Relaxed structures from a DFT study of these cases:
- a 2-atom Sn cluster on bare cubic TaN(100), distorted
- a single Sn adatom on bare cubic TaN(100), distorted
- a 3-atom Sn cluster on bare cubic TaN(100), distorted
- a 4-atom Sn cluster on bare cubic TaN(100), distorted
- a 5-atom Sn cluster on bare cubic TaN(100), distorted
- a 6-atom Sn cluster on bare cubic TaN(100), distorted

They can include metastable forms and reference structures, such as a clean host or a free molecule. Learned potentials proposed many of the starting structures, and made any amorphous part.

A slab (N48Sn3Ta48), relaxed in PBEsol with the first 32 atoms held:
99
Lattice="12.4087 0 0 0 12.4087 0 0 0 23.4" pbc="T T F"
N 0 0 2
N 3.102 0 2
N 6.204 0 2
N 9.307 0 2
Ta 1.551 1.551 2
Ta 4.653 1.551 2
Ta 7.755 1.551 2
Ta 10.858 1.551 2
N 0 3.102 2
N 3.102 3.102 2
N 6.204 3.102 2
N 9.307 3.102 2
Ta 1.551 4.653 2
Ta 4.653 4.653 2
Ta 7.755 4.653 2
Ta 10.858 4.653 2
N 0 6.204 2
N 3.102 6.204 2
N 6.204 6.204 2
N 9.307 6.204 2
Ta 1.551 7.755 2
Ta 4.653 7.755 2
Ta 7.755 7.755 2
Ta 10.858 7.755 2
N 0 9.306 2
N 3.102 9.306 2
N 6.204 9.306 2
N 9.307 9.306 2
Ta 1.551 10.858 2
Ta 4.653 10.858 2
Ta 7.755 10.858 2
Ta 10.858 10.858 2
N 4.653 1.372 4.117
N 10.848 1.372 4.116
N 1.563 1.723 4.125
N 7.775 1.712 4.12
Ta 3.26 3.1 4.138
Ta 9.47 3.097 4.127
N 1.57 4.482 4.127
N 7.78 4.489 4.118
N 4.654 4.823 4.108
N 10.85 4.825 4.117
Ta 2.95 6.216 4.134
N 4.651 7.591 4.111
N 10.862 7.584 4.092
N 1.548 7.911 4.072
N 7.765 7.934 4.116
Ta 3.245 9.3 4.121
N 1.555 10.693 4.102
N 7.766 10.674 4.114
N 4.639 11.016 4.116
N 10.851 11.033 4.086
Ta 2.954 12.396 4.147
Ta 6.103 3.098 4.191
Ta 12.293 3.103 4.212
Ta 0.14 6.219 4.237
Ta 6.328 6.216 4.21
Ta 9.163 6.217 4.151
Ta 6.07 9.305 4.225
Ta 9.473 9.306 4.15
Ta 12.275 9.309 4.175
Ta 0.116 12.389 4.23
Ta 6.32 12.388 4.218
Ta 9.151 12.394 4.154
Ta 1.484 1.535 6.207
Ta 7.685 1.543 6.211
Ta 4.73 1.591 6.199
Ta 10.909 1.572 6.201
Ta 4.725 4.603 6.192
Ta 10.9 4.615 6.201
Ta 1.47 4.698 6.234
Ta 7.68 4.658 6.206
Ta 7.702 7.725 6.202
Ta 10.872 7.769 6.236
Ta 7.709 10.89 6.201
N 3.157 6.161 6.335
Ta 1.495 7.594 6.335
Ta 4.769 7.787 6.25
N 0.096 9.275 6.329
N 3.074 9.281 6.256
Ta 4.77 10.826 6.277
Ta 10.926 10.842 6.263
Ta 1.502 11.002 6.269
N 9.295 0.009 6.424
N 3.125 0.05 6.374
N 3.112 3.103 6.395
N 9.307 3.095 6.418
N 9.281 6.19 6.431
N 9.303 9.311 6.384
N 12.304 6.161 6.537
N 6.194 0.011 6.609
N 12.36 0.057 6.577
N 0.014 3.105 6.592
N 6.235 3.097 6.638
N 6.191 6.192 6.6
N 6.289 9.306 6.583
Sn 3.224 9.569 8.572
Sn 12.309 9.469 8.66
Sn 1.66 7.23 9.294

A slab (N48Sn3Ta48, net moment 0.3 μB), relaxed in r2SCAN+rVV10 with the first 32 atoms held:
99
Lattice="12.4087 0 0 0 12.4087 0 0 0 23.4" pbc="T T F"
N 0 0 2
N 3.102 0 2
N 6.204 0 2
N 9.307 0 2
Ta 1.551 1.551 2
Ta 4.653 1.551 2
Ta 7.755 1.551 2
Ta 10.858 1.551 2
N 0 3.102 2
N 3.102 3.102 2
N 6.204 3.102 2
N 9.307 3.102 2
Ta 1.551 4.653 2
Ta 4.653 4.653 2
Ta 7.755 4.653 2
Ta 10.858 4.653 2
N 0 6.204 2
N 3.102 6.204 2
N 6.204 6.204 2
N 9.307 6.204 2
Ta 1.551 7.755 2
Ta 4.653 7.755 2
Ta 7.755 7.755 2
Ta 10.858 7.755 2
N 0 9.306 2
N 3.102 9.306 2
N 6.204 9.306 2
N 9.307 9.306 2
Ta 1.551 10.858 2
Ta 4.653 10.858 2
Ta 7.755 10.858 2
Ta 10.858 10.858 2
Ta 2.89 0.02 4.145
N 4.601 1.368 4.106
N 7.777 1.685 4.118
N 1.547 1.76 4.101
Ta 3.289 3.107 4.144
Ta 6.014 3.082 4.108
Ta 9.453 3.101 4.131
N 1.547 4.463 4.123
N 7.759 4.474 4.109
Ta 2.894 6.178 4.097
Ta 9.142 6.207 4.117
N 4.625 7.55 4.107
N 10.83 7.614 4.123
N 1.591 7.92 4.119
Ta 3.299 9.3 4.14
Ta 9.427 9.351 4.126
N 1.589 10.682 4.116
N 10.891 11.029 4.132
N 4.617 11.052 4.112
Ta 9.166 12.371 4.126
Ta 0.145 0.016 4.217
N 10.837 1.377 4.17
N 4.627 4.814 4.156
N 10.83 4.835 4.156
Ta 0.138 6.204 4.228
N 7.745 7.927 4.164
Ta 6.045 9.3 4.247
Ta 12.332 9.305 4.247
N 7.702 10.698 4.174
Ta 6.29 0.021 4.303
Ta 12.285 3.111 4.278
Ta 6.303 6.18 4.29
Ta 1.468 1.505 6.235
Ta 10.959 1.624 6.245
Ta 10.924 4.571 6.23
N 3.095 6.213 6.239
Ta 7.698 7.717 6.238
Ta 4.717 7.813 6.242
Ta 10.943 7.864 6.23
Ta 1.434 10.797 6.229
Ta 10.947 10.777 6.236
Ta 4.725 10.865 6.215
Ta 7.673 1.403 6.285
Ta 4.781 1.462 6.309
N 3.13 3.112 6.285
N 6.253 3.07 6.276
N 9.306 3.085 6.343
Ta 1.388 4.698 6.288
Ta 7.647 4.781 6.283
Ta 1.398 7.816 6.269
Ta 7.678 10.909 6.256
Ta 4.814 4.729 6.408
N 9.295 6.222 6.385
N 3.106 9.32 6.394
N 9.29 9.313 6.423
N 3.071 12.383 6.363
N 9.322 12.396 6.404
N 12.29 6.236 6.56
N 6.196 6.32 6.643
N 6.242 9.318 6.636
N 12.366 12.391 6.612
N 0.045 3.096 6.694
N 6.178 12.331 6.751
N 12.4 9.319 6.88
Sn 3.025 6.113 8.528
Sn 6.37 3.141 8.641
Sn 3.36 3.029 8.683

A slab (N48Sn3Ta48, net moment 0.2 μB), relaxed in RPBE with the first 32 atoms held:
99
Lattice="12.4087 0 0 0 12.4087 0 0 0 23.4" pbc="T T F"
N 0 0 2
N 3.102 0 2
N 6.204 0 2
N 9.307 0 2
Ta 1.551 1.551 2
Ta 4.653 1.551 2
Ta 7.755 1.551 2
Ta 10.858 1.551 2
N 0 3.102 2
N 3.102 3.102 2
N 6.204 3.102 2
N 9.307 3.102 2
Ta 1.551 4.653 2
Ta 4.653 4.653 2
Ta 7.755 4.653 2
Ta 10.858 4.653 2
N 0 6.204 2
N 3.102 6.204 2
N 6.204 6.204 2
N 9.307 6.204 2
Ta 1.551 7.755 2
Ta 4.653 7.755 2
Ta 7.755 7.755 2
Ta 10.858 7.755 2
N 0 9.306 2
N 3.102 9.306 2
N 6.204 9.306 2
N 9.307 9.306 2
Ta 1.551 10.858 2
Ta 4.653 10.858 2
Ta 7.755 10.858 2
Ta 10.858 10.858 2
N 4.629 1.372 4.126
N 7.761 1.693 4.146
N 7.755 4.503 4.14
Ta 2.927 6.197 4.14
Ta 2.938 0.005 4.189
N 10.842 1.392 4.186
N 1.559 1.73 4.151
Ta 3.276 3.104 4.189
Ta 6.048 3.092 4.172
Ta 9.433 3.103 4.18
N 1.556 4.482 4.153
N 4.634 4.817 4.165
N 10.844 4.817 4.171
Ta 9.168 6.216 4.177
N 4.632 7.582 4.176
N 10.858 7.607 4.17
N 1.56 7.913 4.169
N 7.748 7.916 4.181
Ta 3.253 9.302 4.186
Ta 9.431 9.327 4.183
N 1.562 10.696 4.174
N 7.728 10.707 4.186
N 4.645 11.029 4.168
N 10.873 11.017 4.178
Ta 9.173 12.39 4.189
Ta 0.119 0.01 4.266
Ta 12.308 3.105 4.303
Ta 0.132 6.199 4.294
Ta 6.289 6.187 4.338
Ta 6.078 9.3 4.298
Ta 12.319 9.306 4.307
Ta 6.302 0.027 4.357
Ta 1.484 1.496 6.319
Ta 10.957 1.58 6.316
Ta 10.93 4.596 6.295
N 3.103 6.204 6.336
Ta 7.696 7.769 6.311
Ta 10.899 7.816 6.311
Ta 1.451 10.839 6.318
Ta 4.703 10.821 6.306
Ta 10.908 10.822 6.325
Ta 7.689 10.856 6.327
Ta 7.72 1.428 6.371
Ta 4.732 1.577 6.416
N 3.092 3.116 6.368
N 6.289 3.076 6.38
N 9.328 3.089 6.431
Ta 1.439 4.692 6.38
Ta 7.689 4.755 6.379
Ta 1.428 7.774 6.365
Ta 4.716 7.809 6.366
Ta 4.772 4.638 6.487
N 9.304 6.216 6.503
N 3.087 9.316 6.5
N 3.083 12.386 6.47
N 9.325 12.393 6.543
N 9.298 9.312 6.576
N 12.315 6.225 6.699
N 6.197 6.278 6.695
N 0.032 3.092 6.776
N 6.221 9.317 6.817
N 6.164 12.358 6.752
N 12.382 12.391 6.792
N 12.395 9.313 6.882
Sn 3.088 6.141 8.737
Sn 6.569 3.187 8.836
Sn 3.612 3.071 9.083

A slab (N48Sn4Ta48), relaxed in PBEsol with the first 32 atoms held:
100
Lattice="12.4087 0 0 0 12.4087 0 0 0 23.4" pbc="T T F"
N 0 0 2
N 3.102 0 2
N 6.204 0 2
N 9.307 0 2
Ta 1.551 1.551 2
Ta 4.653 1.551 2
Ta 7.755 1.551 2
Ta 10.858 1.551 2
N 0 3.102 2
N 3.102 3.102 2
N 6.204 3.102 2
N 9.307 3.102 2
Ta 1.551 4.653 2
Ta 4.653 4.653 2
Ta 7.755 4.653 2
Ta 10.858 4.653 2
N 0 6.204 2
N 3.102 6.204 2
N 6.204 6.204 2
N 9.307 6.204 2
Ta 1.551 7.755 2
Ta 4.653 7.755 2
Ta 7.755 7.755 2
Ta 10.858 7.755 2
N 0 9.306 2
N 3.102 9.306 2
N 6.204 9.306 2
N 9.307 9.306 2
Ta 1.551 10.858 2
Ta 4.653 10.858 2
Ta 7.755 10.858 2
Ta 10.858 10.858 2
N 4.644 1.372 4.113
N 10.855 1.382 4.113
N 1.573 1.715 4.107
N 7.769 1.723 4.11
N 1.573 4.489 4.107
N 7.77 4.481 4.11
N 4.644 4.832 4.113
N 10.854 4.822 4.113
N 4.671 7.589 4.115
N 10.861 7.576 4.092
N 1.522 7.93 4.103
N 7.756 7.919 4.072
N 1.523 10.682 4.103
N 7.758 10.694 4.072
N 4.67 11.025 4.115
N 10.86 11.036 4.092
Ta 3.251 3.102 4.16
Ta 6.082 3.102 4.183
Ta 9.459 3.102 4.16
Ta 12.293 3.102 4.183
Ta 0.131 6.213 4.187
Ta 2.958 6.212 4.167
Ta 6.36 6.212 4.187
Ta 9.159 6.222 4.174
Ta 3.221 9.306 4.183
Ta 6.096 9.307 4.183
Ta 9.464 9.305 4.153
Ta 12.218 9.306 4.162
Ta 0.131 12.399 4.187
Ta 2.958 12.401 4.167
Ta 6.36 12.4 4.188
Ta 9.159 12.392 4.174
Ta 1.533 1.563 6.197
Ta 4.712 1.596 6.204
Ta 7.709 1.565 6.201
Ta 10.94 1.614 6.203
Ta 1.535 4.64 6.197
Ta 4.711 4.609 6.204
Ta 7.71 4.639 6.201
Ta 10.941 4.591 6.203
Ta 1.585 7.731 6.203
Ta 4.59 7.801 6.2
Ta 4.59 10.813 6.201
Ta 1.583 10.881 6.204
Ta 7.762 7.718 6.333
N 0.064 9.305 6.311
N 9.232 9.308 6.296
Ta 7.756 10.895 6.332
N 9.343 0.076 6.365
N 9.344 6.127 6.364
Ta 10.797 7.836 6.382
N 6.168 9.306 6.441
Ta 10.798 10.776 6.381
N 3.115 0.04 6.485
N 3.126 3.102 6.495
N 9.325 3.102 6.452
N 0.003 6.214 6.468
N 3.116 6.164 6.486
N 6.16 6.209 6.473
N 0.002 12.399 6.468
N 6.159 12.405 6.476
N 0.056 3.102 6.612
N 6.221 3.102 6.626
N 3.068 9.307 6.563
Sn 11.334 9.314 8.996
Sn 8.652 7.727 9.057
Sn 8.63 10.863 9.059
Sn 9.399 9.304 11.297

A slab (N48Sn4Ta48), relaxed in PBEsol with the first 32 atoms held:
100
Lattice="12.4087 0 0 0 12.4087 0 0 0 23.4" pbc="T T F"
N 0 0 2
N 3.102 0 2
N 6.204 0 2
N 9.307 0 2
Ta 1.551 1.551 2
Ta 4.653 1.551 2
Ta 7.755 1.551 2
Ta 10.858 1.551 2
N 0 3.102 2
N 3.102 3.102 2
N 6.204 3.102 2
N 9.307 3.102 2
Ta 1.551 4.653 2
Ta 4.653 4.653 2
Ta 7.755 4.653 2
Ta 10.858 4.653 2
N 0 6.204 2
N 3.102 6.204 2
N 6.204 6.204 2
N 9.307 6.204 2
Ta 1.551 7.755 2
Ta 4.653 7.755 2
Ta 7.755 7.755 2
Ta 10.858 7.755 2
N 0 9.306 2
N 3.102 9.306 2
N 6.204 9.306 2
N 9.307 9.306 2
Ta 1.551 10.858 2
Ta 4.653 10.858 2
Ta 7.755 10.858 2
Ta 10.858 10.858 2
Ta 2.954 0 4.135
N 4.651 1.392 4.113
N 10.879 1.387 4.119
N 1.579 1.73 4.111
N 7.767 1.714 4.126
Ta 3.279 3.114 4.146
Ta 9.471 3.11 4.093
N 1.572 4.477 4.093
N 7.786 4.501 4.123
N 4.65 4.838 4.108
N 10.883 4.807 4.133
Ta 0.149 6.204 4.138
N 4.649 7.57 4.108
N 10.883 7.601 4.133
N 1.573 7.931 4.093
N 7.786 7.907 4.123
Ta 3.279 9.294 4.146
Ta 9.471 9.298 4.093
N 1.579 10.678 4.111
N 7.767 10.694 4.126
N 4.651 11.016 4.113
N 10.879 11.021 4.119
Ta 0.133 0 4.222
Ta 6.324 0 4.208
Ta 9.179 0 4.158
Ta 6.104 3.117 4.19
Ta 12.279 3.115 4.229
Ta 2.937 6.204 4.165
Ta 6.339 6.204 4.216
Ta 9.194 6.204 4.157
Ta 6.104 9.291 4.19
Ta 12.279 9.292 4.229
Ta 1.533 1.524 6.192
Ta 4.726 1.502 6.202
N 9.237 3.1 6.22
Ta 1.529 4.639 6.232
Ta 4.707 4.682 6.19
Ta 4.707 7.726 6.19
Ta 1.529 7.769 6.232
N 9.237 9.308 6.22
Ta 1.534 10.884 6.192
Ta 4.726 10.906 6.202
Ta 7.678 1.456 6.257
Ta 10.958 1.612 6.274
Ta 7.641 4.738 6.28
N 9.352 6.204 6.321
N 12.369 6.204 6.311
Ta 7.641 7.67 6.28
Ta 10.957 10.796 6.274
Ta 7.678 10.953 6.257
N 9.325 0 6.352
N 3.147 3.095 6.409
Ta 10.957 4.503 6.362
N 3.091 6.204 6.428
Ta 10.958 7.906 6.363
N 3.147 9.314 6.409
N 3.098 0 6.468
N 6.184 3.098 6.494
N 6.184 9.311 6.494
N 12.401 0 6.565
N 0.125 3.051 6.558
N 0.126 9.357 6.558
N 6.171 0 6.711
N 6.119 6.204 6.675
Sn 9.292 3.005 8.492
Sn 9.292 9.403 8.492
Sn 12.38 6.205 8.607
Sn 9.302 6.204 8.777

A slab (N48Sn4Ta48), relaxed in PBEsol with the first 32 atoms held:
100
Lattice="12.4087 0 0 0 12.4087 0 0 0 23.4" pbc="T T F"
N 0 0 2
N 3.102 0 2
N 6.204 0 2
N 9.307 0 2
Ta 1.551 1.551 2
Ta 4.653 1.551 2
Ta 7.755 1.551 2
Ta 10.858 1.551 2
N 0 3.102 2
N 3.102 3.102 2
N 6.204 3.102 2
N 9.307 3.102 2
Ta 1.551 4.653 2
Ta 4.653 4.653 2
Ta 7.755 4.653 2
Ta 10.858 4.653 2
N 0 6.204 2
N 3.102 6.204 2
N 6.204 6.204 2
N 9.307 6.204 2
Ta 1.551 7.755 2
Ta 4.653 7.755 2
Ta 7.755 7.755 2
Ta 10.858 7.755 2
N 0 9.306 2
N 3.102 9.306 2
N 6.204 9.306 2
N 9.307 9.306 2
Ta 1.551 10.858 2
Ta 4.653 10.858 2
Ta 7.755 10.858 2
Ta 10.858 10.858 2
Ta 9.163 0 4.126
N 4.633 1.377 4.115
N 10.849 1.389 4.116
N 1.559 1.729 4.111
N 7.763 1.717 4.115
N 1.57 4.482 4.115
N 7.762 4.481 4.097
N 4.652 4.821 4.069
N 10.845 4.825 4.107
Ta 9.126 6.204 4.136
N 4.652 7.588 4.069
N 10.845 7.583 4.107
N 1.57 7.926 4.115
N 7.762 7.927 4.097
N 1.559 10.679 4.111
N 7.763 10.691 4.115
N 4.633 11.031 4.115
N 10.849 11.019 4.115
Ta 0.119 0 4.192
Ta 2.934 0 4.151
Ta 6.319 0 4.211
Ta 3.276 3.109 4.155
Ta 6.07 3.128 4.213
Ta 9.446 3.114 4.153
Ta 12.29 3.11 4.205
Ta 0.124 6.204 4.196
Ta 2.965 6.204 4.157
Ta 6.357 6.204 4.169
Ta 3.276 9.299 4.156
Ta 6.07 9.28 4.212
Ta 9.446 9.294 4.153
Ta 12.29 9.298 4.205
Ta 1.492 1.535 6.199
Ta 4.718 1.538 6.206
Ta 7.703 1.475 6.202
Ta 10.943 1.574 6.201
Ta 10.919 4.593 6.205
Ta 1.465 4.664 6.201
Ta 1.465 7.745 6.201
Ta 10.919 7.815 6.205
Ta 10.943 10.834 6.201
Ta 1.492 10.873 6.199
Ta 4.718 10.871 6.206
Ta 7.702 10.933 6.202
Ta 4.691 4.604 6.34
N 6.112 6.204 6.317
N 9.37 6.204 6.267
Ta 4.691 7.804 6.34
N 3.081 0 6.436
N 9.329 0 6.416
N 3.085 3.074 6.396
N 9.32 3.082 6.386
Ta 7.675 4.74 6.386
N 3.054 6.204 6.37
Ta 7.675 7.668 6.386
N 3.085 9.335 6.396
N 9.319 9.326 6.385
N 6.269 3.057 6.459
N 6.269 9.351 6.458
N 6.183 0 6.639
N 12.4 0 6.616
N 0.029 3.089 6.633
N 12.378 6.204 6.563
N 0.029 9.32 6.633
Sn 8.164 6.205 8.982
Sn 5.421 4.653 9.098
Sn 5.422 7.757 9.098
Sn 6.285 6.205 11.306

A slab (N48Sn4Ta48), relaxed in PBEsol with the first 32 atoms held:
100
Lattice="12.4087 0 0 0 12.4087 0 0 0 23.4" pbc="T T F"
N 0 0 2
N 3.102 0 2
N 6.204 0 2
N 9.307 0 2
Ta 1.551 1.551 2
Ta 4.653 1.551 2
Ta 7.755 1.551 2
Ta 10.858 1.551 2
N 0 3.102 2
N 3.102 3.102 2
N 6.204 3.102 2
N 9.307 3.102 2
Ta 1.551 4.653 2
Ta 4.653 4.653 2
Ta 7.755 4.653 2
Ta 10.858 4.653 2
N 0 6.204 2
N 3.102 6.204 2
N 6.204 6.204 2
N 9.307 6.204 2
Ta 1.551 7.755 2
Ta 4.653 7.755 2
Ta 7.755 7.755 2
Ta 10.858 7.755 2
N 0 9.306 2
N 3.102 9.306 2
N 6.204 9.306 2
N 9.307 9.306 2
Ta 1.551 10.858 2
Ta 4.653 10.858 2
Ta 7.755 10.858 2
Ta 10.858 10.858 2
Ta 2.941 0.003 4.133
Ta 9.141 0 4.135
N 4.637 1.381 4.119
N 10.838 1.382 4.114
N 1.546 1.721 4.119
N 7.76 1.729 4.114
Ta 9.461 3.105 4.139
N 1.552 4.485 4.1
N 7.755 4.482 4.113
N 4.647 4.814 4.08
N 10.851 4.829 4.111
Ta 2.936 6.204 4.115
Ta 9.15 6.207 4.139
N 4.648 7.595 4.092
N 10.857 7.581 4.107
N 1.552 7.921 4.108
N 7.747 7.93 4.115
Ta 3.251 9.293 4.136
Ta 9.456 9.304 4.141
N 1.55 10.692 4.117
N 7.76 10.682 4.116
N 4.637 11.033 4.122
N 10.835 11.027 4.115
Ta 0.107 0 4.206
Ta 6.321 0 4.198
Ta 3.247 3.119 4.152
Ta 6.06 3.114 4.222
Ta 12.29 3.122 4.22
Ta 0.164 6.201 4.21
Ta 6.299 6.206 4.222
Ta 6.058 9.3 4.226
Ta 12.293 9.29 4.219
Ta 1.467 1.493 6.205
Ta 7.692 1.525 6.198
Ta 10.912 1.546 6.198
Ta 4.723 1.575 6.206
Ta 10.904 4.597 6.213
Ta 7.694 4.68 6.196
N 3.131 6.204 6.239
Ta 7.702 7.741 6.197
Ta 10.885 7.82 6.205
Ta 4.722 10.828 6.212
Ta 1.468 10.918 6.208
Ta 7.691 10.881 6.201
Ta 10.912 10.867 6.199
N 3.074 3.042 6.337
Ta 4.681 4.604 6.322
Ta 4.686 7.806 6.332
N 3.075 9.374 6.294
N 3.096 0.002 6.394
N 9.285 0.002 6.432
N 9.309 3.09 6.421
Ta 1.505 4.736 6.384
N 9.278 6.206 6.406
N 12.281 6.213 6.394
Ta 1.507 7.669 6.393
N 9.306 9.327 6.434
N 0.021 3.088 6.546
N 6.192 6.213 6.513
N 0.02 9.316 6.539
N 6.187 0.001 6.612
N 12.358 0.002 6.641
N 6.254 3.088 6.567
N 6.252 9.318 6.577
Sn 3.804 4.814 9.038
Sn 0.997 6.087 9.029
Sn 3.462 7.971 8.984
Sn 2.998 6.28 11.279

A slab (N48Sn4Ta48, net moment 0.5 μB), relaxed in r2SCAN+rVV10 with the first 32 atoms held:
100
Lattice="12.4087 0 0 0 12.4087 0 0 0 23.4" pbc="T T F"
N 0 0 2
N 3.102 0 2
N 6.204 0 2
N 9.307 0 2
Ta 1.551 1.551 2
Ta 4.653 1.551 2
Ta 7.755 1.551 2
Ta 10.858 1.551 2
N 0 3.102 2
N 3.102 3.102 2
N 6.204 3.102 2
N 9.307 3.102 2
Ta 1.551 4.653 2
Ta 4.653 4.653 2
Ta 7.755 4.653 2
Ta 10.858 4.653 2
N 0 6.204 2
N 3.102 6.204 2
N 6.204 6.204 2
N 9.307 6.204 2
Ta 1.551 7.755 2
Ta 4.653 7.755 2
Ta 7.755 7.755 2
Ta 10.858 7.755 2
N 0 9.306 2
N 3.102 9.306 2
N 6.204 9.306 2
N 9.307 9.306 2
Ta 1.551 10.858 2
Ta 4.653 10.858 2
Ta 7.755 10.858 2
Ta 10.858 10.858 2
Ta 2.922 0.006 4.131
Ta 9.168 0.006 4.136
N 4.633 1.382 4.128
N 10.875 1.393 4.134
N 1.575 1.749 4.111
N 7.764 1.726 4.14
Ta 3.309 3.115 4.141
Ta 9.476 3.116 4.087
N 1.585 4.463 4.087
N 7.772 4.512 4.122
N 4.625 4.852 4.103
Ta 0.172 6.206 4.144
N 4.626 7.569 4.13
N 10.887 7.604 4.147
N 7.772 7.909 4.131
N 1.581 7.954 4.088
Ta 3.309 9.303 4.143
Ta 9.475 9.296 4.085
N 1.58 10.669 4.131
N 7.767 10.694 4.138
N 4.632 11.038 4.109
N 10.87 11.024 4.14
Ta 6.31 0.006 4.247
Ta 6.082 3.12 4.197
N 10.881 4.813 4.154
Ta 2.899 6.211 4.167
Ta 9.198 6.209 4.154
Ta 6.081 9.298 4.198
Ta 0.142 0.002 4.259
Ta 12.276 3.123 4.291
Ta 6.312 6.211 4.26
Ta 12.278 9.298 4.295
Ta 1.511 1.513 6.198
Ta 4.751 1.472 6.226
N 9.228 3.115 6.216
Ta 4.74 4.707 6.202
Ta 4.735 7.696 6.219
N 9.229 9.305 6.216
Ta 1.516 10.894 6.21
Ta 4.757 10.93 6.215
N 9.31 0.005 6.321
Ta 7.647 1.436 6.283
Ta 10.958 1.654 6.32
Ta 1.485 4.625 6.26
Ta 7.632 4.764 6.289
N 9.338 6.21 6.335
N 12.35 6.208 6.321
Ta 7.627 7.653 6.293
Ta 1.486 7.784 6.259
Ta 10.964 10.76 6.324
Ta 7.652 10.978 6.281
N 3.143 3.101 6.363
Ta 10.975 4.497 6.416
N 3.081 6.206 6.396
Ta 10.971 7.92 6.415
N 3.144 9.308 6.37
N 3.09 0.001 6.459
N 6.183 3.098 6.502
N 6.184 9.312 6.507
N 12.367 0.002 6.603
N 0.146 3.037 6.655
N 0.148 9.372 6.658
N 6.124 6.203 6.819
N 6.164 12.407 6.861
Sn 9.252 2.975 8.492
Sn 9.255 9.442 8.493
Sn 0.06 6.204 8.638
Sn 9.435 6.208 8.858

A slab (N48Sn4Ta48), relaxed in RPBE with the first 32 atoms held:
100
Lattice="12.4087 0 0 0 12.4087 0 0 0 23.4" pbc="T T F"
N 0 0 2
N 3.102 0 2
N 6.204 0 2
N 9.307 0 2
Ta 1.551 1.551 2
Ta 4.653 1.551 2
Ta 7.755 1.551 2
Ta 10.858 1.551 2
N 0 3.102 2
N 3.102 3.102 2
N 6.204 3.102 2
N 9.307 3.102 2
Ta 1.551 4.653 2
Ta 4.653 4.653 2
Ta 7.755 4.653 2
Ta 10.858 4.653 2
N 0 6.204 2
N 3.102 6.204 2
N 6.204 6.204 2
N 9.307 6.204 2
Ta 1.551 7.755 2
Ta 4.653 7.755 2
Ta 7.755 7.755 2
Ta 10.858 7.755 2
N 0 9.306 2
N 3.102 9.306 2
N 6.204 9.306 2
N 9.307 9.306 2
Ta 1.551 10.858 2
Ta 4.653 10.858 2
Ta 7.755 10.858 2
Ta 10.858 10.858 2
Ta 9.445 3.109 4.138
N 1.565 4.474 4.127
N 1.565 7.934 4.126
Ta 9.445 9.299 4.138
Ta 2.949 0 4.171
Ta 9.2 0 4.199
N 4.637 1.396 4.169
N 10.877 1.41 4.171
N 1.558 1.729 4.164
N 7.765 1.697 4.186
Ta 3.268 3.108 4.192
Ta 6.097 3.111 4.246
N 7.77 4.516 4.172
N 4.63 4.824 4.155
N 10.879 4.791 4.183
Ta 0.152 6.204 4.17
Ta 2.919 6.204 4.214
Ta 9.214 6.204 4.207
N 4.63 7.584 4.155
N 10.879 7.617 4.183
N 7.77 7.892 4.172
Ta 3.268 9.3 4.192
Ta 6.097 9.297 4.245
N 1.558 10.679 4.164
N 7.765 10.711 4.186
N 4.637 11.013 4.169
N 10.877 10.998 4.171
Ta 0.123 0 4.306
Ta 6.293 0 4.296
Ta 6.299 6.204 4.29
Ta 12.285 3.123 4.365
Ta 12.285 9.285 4.365
Ta 1.511 1.521 6.297
Ta 4.735 1.475 6.317
N 9.223 3.112 6.321
Ta 4.737 4.722 6.299
Ta 4.737 7.687 6.299
N 9.223 9.296 6.321
Ta 1.511 10.887 6.297
Ta 4.735 10.934 6.317
N 9.31 0 6.439
Ta 7.647 1.449 6.373
Ta 10.931 1.639 6.415
Ta 1.484 4.616 6.375
Ta 7.638 4.749 6.377
N 9.328 6.204 6.423
N 12.358 6.204 6.381
Ta 7.638 7.66 6.377
Ta 1.485 7.792 6.375
Ta 10.931 10.769 6.414
Ta 7.646 10.959 6.373
N 3.14 3.102 6.471
Ta 10.947 4.532 6.535
N 3.082 6.204 6.483
Ta 10.947 7.877 6.535
N 3.14 9.306 6.471
N 3.08 0 6.584
N 6.171 3.095 6.609
N 6.171 9.313 6.609
N 12.37 0 6.715
N 0.11 3.04 6.762
N 0.11 9.368 6.762
N 6.16 0 6.988
N 6.138 6.204 6.969
Sn 9.263 2.999 8.699
Sn 9.263 9.408 8.699
Sn 0.257 6.204 8.819
Sn 9.672 6.204 9.192
